Relaxed structures: In0.125Ga0.875N/In0.1875Al0.4375Ga0.375N on GaN(0001)

Each layer is strained to the substrate's lattice, and an alloy is one quasirandom cell.

A superlattice of the two layers (Al10Ga29In9N48), relaxed in r2SCAN:
96
Lattice="6.364 0 0 -3.182 5.5114 0 0 0 31.5536" pbc="T T T"
N 1.692 0.872 0.53
N 3.187 3.649 0.647
N -0.017 3.765 0.604
N 4.673 0.88 0.767
Ga -1.603 4.609 1.273
Ga 1.591 4.579 1.299
In 0.038 1.828 1.378
Ga 3.155 1.829 1.361
N 1.67 4.629 3.25
N -1.695 4.656 3.229
N 3.158 1.829 3.34
N -0.003 1.733 3.467
Ga 1.589 0.895 4.037
Ga 4.753 0.891 4.002
Ga 3.174 3.681 3.959
In -0.02 3.712 4.056
N 3.183 3.669 5.934
N 1.594 0.894 5.993
N 4.763 0.895 5.971
N -0.004 3.666 6.159
Ga 3.183 1.834 6.606
Ga -0.007 1.802 6.656
Ga -1.617 4.582 6.671
Ga 1.613 4.585 6.66
N -0.001 1.823 8.615
N 3.186 1.846 8.553
N -1.609 4.584 8.605
N 1.612 4.587 8.597
Ga 1.614 0.913 9.21
Ga 4.754 0.91 9.22
Ga 0.005 3.685 9.215
Ga 3.181 3.66 9.258
N 1.701 0.878 11.129
N 4.675 0.873 11.145
N 3.184 3.665 11.213
N 0.01 3.784 11.162
Ga -1.59 4.615 11.819
Ga 1.602 4.611 11.848
In 0.01 1.824 11.871
Ga 3.185 1.827 11.87
N 3.182 1.835 13.847
N -1.677 4.675 13.756
N 1.692 4.667 13.808
N 0.018 1.739 13.965
Ga 3.211 3.686 14.472
Ga 1.608 0.908 14.569
Ga 4.772 0.938 14.552
In -0.012 3.716 14.556
N 3.334 3.614 16.425
N 4.778 1.065 16.509
N 1.605 0.909 16.558
N -0.12 3.62 16.651
Al 3.187 1.866 17.108
Al 0.012 1.844 17.158
Al -1.599 4.588 17.18
In 1.642 4.588 17.192
N 3.089 1.927 18.994
N 0.089 1.891 19.051
N -1.615 4.589 19.091
N 1.604 4.494 19.276
Ga 1.61 0.926 19.726
In 4.747 0.968 19.836
Ga -0.02 3.68 19.796
Ga 3.194 3.663 19.853
N 1.701 0.823 21.673
N 3.189 3.7 21.841
N -0.004 3.806 21.761
N 4.686 0.835 21.925
Al -1.576 4.604 22.394
Al 1.577 4.58 22.448
In 0.053 1.838 22.477
Ga 3.16 1.824 22.476
N -1.591 4.654 24.298
N 3.155 1.789 24.427
N 1.58 4.621 24.368
N 0.009 1.788 24.58
Al 4.754 0.921 25.027
Ga -0.032 3.69 25.023
Ga 3.202 3.678 24.974
Al 1.595 0.897 25.066
N 4.757 1.051 26.907
N -0.14 3.623 26.942
N 3.317 3.613 26.901
N 1.594 0.898 26.962
Al -0.006 1.845 27.523
Al 3.175 1.851 27.526
Al -1.6 4.586 27.583
In 1.597 4.578 27.595
N 0.086 1.903 29.423
N 3.083 1.913 29.4
N -1.607 4.59 29.493
N 1.595 4.498 29.681
Ga 1.6 0.931 30.126
In 4.753 0.976 30.233
Ga -0.023 3.676 30.207
Ga 3.192 3.654 30.23

A superlattice of the two layers (Al9Ga31In8N48), relaxed in r2SCAN:
96
Lattice="6.364 0 0 -3.182 5.5114 0 0 0 31.5536" pbc="T T T"
N -1.693 4.657 0.55
N 1.669 4.626 0.571
N 3.159 1.829 0.717
N -0.005 1.733 0.844
Ga 3.175 3.69 1.311
Ga 1.589 0.887 1.399
Ga 4.753 0.882 1.364
In -0.021 3.721 1.41
N 4.76 0.891 3.334
N 3.18 3.672 3.291
N 1.592 0.89 3.355
N -0.007 3.667 3.515
Ga -0.009 1.801 4.015
Ga 3.18 1.835 3.966
Ga -1.62 4.581 4.037
Ga 1.61 4.583 4.025
N 3.18 1.845 5.916
N -0.004 1.822 5.977
N -1.613 4.585 5.972
N 1.607 4.585 5.963
Ga 1.609 0.913 6.584
Ga 4.75 0.911 6.585
Ga -0.001 3.683 6.582
Ga 3.178 3.658 6.624
N 1.693 0.876 8.51
N 4.67 0.873 8.511
N 0.001 3.78 8.528
N 3.18 3.66 8.58
Ga 3.182 1.826 9.247
Ga -1.596 4.607 9.197
Ga 1.595 4.608 9.206
In -0.001 1.824 9.254
N -1.682 4.658 11.141
N 3.186 1.833 11.235
N 1.683 4.66 11.155
N 0 1.738 11.354
Ga 1.601 0.903 11.922
Ga 4.767 0.907 11.939
In -0.004 3.719 11.948
Ga 3.187 3.69 11.855
N 3.194 3.682 13.83
N 1.604 0.899 13.884
N 4.773 0.909 13.915
N -0.003 3.682 14.05
Ga 3.174 1.857 14.515
Ga 0.022 1.825 14.56
Ga -1.611 4.591 14.589
Ga 1.621 4.576 14.562
N 0.101 1.885 16.507
N 3.097 1.914 16.452
N 1.622 4.484 16.484
N -1.601 4.586 16.544
Ga 1.619 0.92 17.161
In 4.759 0.917 17.207
Ga 0.021 3.691 17.168
Ga 3.182 3.672 17.226
N 1.706 0.829 19.096
N 0.02 3.822 19.14
N 3.186 3.713 19.223
N 4.693 0.83 19.305
Al -1.566 4.605 19.783
Ga 3.172 1.83 19.862
In 0.049 1.851 19.863
Al 1.588 4.587 19.859
N -1.583 4.651 21.692
N 3.166 1.793 21.819
N 1.588 4.625 21.775
N 0.015 1.791 21.972
Al 4.762 0.927 22.43
Ga -0.026 3.69 22.424
Ga 3.211 3.679 22.374
Al 1.603 0.899 22.458
N 4.763 1.055 24.312
N -0.135 3.624 24.344
N 3.322 3.615 24.303
N 1.599 0.901 24.361
Al 0 1.849 24.93
Al 3.178 1.854 24.932
Al -1.595 4.588 24.986
In 1.602 4.58 24.999
N 0.09 1.907 26.835
N 3.084 1.918 26.811
N -1.604 4.589 26.897
N 1.595 4.495 27.084
Ga 1.603 0.93 27.537
In 4.754 0.975 27.635
Ga -0.022 3.681 27.626
Ga 3.194 3.66 27.646
N 1.69 0.827 29.494
N 3.186 3.693 29.628
N -0.014 3.804 29.593
N 4.671 0.84 29.723
Al -1.599 4.605 30.206
Al 1.588 4.583 30.234
In 0.035 1.827 30.308
Ga 3.156 1.829 30.297
